Relaxed crystal structures

Hf6CoAl2 (P-62m), relaxed in r2SCAN:
{"group": "P-62m", "cell": {"a": 7.827, "c": 3.287}, "sites": [["Hf", "3f", 0.3983, 0, 0], ["Hf", "3g", 0.7505, 0, 0.5], ["Co", "1a", 0, 0, 0], ["Al", "2d", "1/3", "2/3", 0.5]]}

Hf6FeGa2 (P-62m), relaxed in r2SCAN:
{"group": "P-62m", "cell": {"a": 7.726, "c": 3.338}, "sites": [["Hf", "3f", 0.3972, 0, 0], ["Hf", "3g", 0.749, 0, 0.5], ["Fe", "1a", 0, 0, 0], ["Ga", "2d", "1/3", "2/3", 0.5]]}

Hf6CoGa2 (P-62m), relaxed in r2SCAN:
{"group": "P-62m", "cell": {"a": 7.724, "c": 3.323}, "sites": [["Hf", "3f", 0.4011, 0, 0], ["Hf", "3g", 0.7514, 0, 0.5], ["Co", "1a", 0, 0, 0], ["Ga", "2d", "1/3", "2/3", 0.5]]}

Hf6CoGa2 (P-62m), no spin, relaxed in r2SCAN:
{"group": "P-62m", "cell": {"a": 7.724, "c": 3.323}, "sites": [["Hf", "3f", 0.4011, 0, 0], ["Hf", "3g", 0.7513, 0, 0.5], ["Co", "1a", 0, 0, 0], ["Ga", "2d", "1/3", "2/3", 0.5]]}

Hf6FeGa2 (P-62m), relaxed in PBEsol:
{"group": "P-62m", "cell": {"a": 7.674, "c": 3.277}, "sites": [["Hf", "3f", 0.3983, 0, 0], ["Hf", "3g", 0.7497, 0, 0.5], ["Fe", "1a", 0, 0, 0], ["Ga", "2d", "1/3", "2/3", 0.5]]}

Hf6NiSb2 (P-62m), relaxed in r2SCAN:
{"group": "P-62m", "cell": {"a": 7.676, "c": 3.614}, "sites": [["Hf", "3f", 0.3988, 0, 0], ["Hf", "3g", 0.7604, 0, 0.5], ["Ni", "1a", 0, 0, 0], ["Sb", "2d", "1/3", "2/3", 0.5]]}

Hf6OsBi2 (P-62m), relaxed in r2SCAN:
{"group": "P-62m", "cell": {"a": 7.907, "c": 3.645}, "sites": [["Hf", "3f", 0.3885, 0, 0], ["Hf", "3g", 0.755, 0, 0.5], ["Os", "1a", 0, 0, 0], ["Bi", "2d", "1/3", "2/3", 0.5]]}

Hf6NiBi2 (P-62m), relaxed in r2SCAN:
{"group": "P-62m", "cell": {"a": 7.777, "c": 3.664}, "sites": [["Hf", "3f", 0.3904, 0, 0], ["Hf", "3g", 0.7653, 0, 0.5], ["Ni", "1a", 0, 0, 0], ["Bi", "2d", "1/3", "2/3", 0.5]]}

Hf6PtBi2 (P-62m), relaxed in r2SCAN:
{"group": "P-62m", "cell": {"a": 7.87, "c": 3.684}, "sites": [["Hf", "3f", 0.3962, 0, 0], ["Hf", "3g", 0.7528, 0, 0.5], ["Pt", "1a", 0, 0, 0], ["Bi", "2d", "1/3", "2/3", 0.5]]}
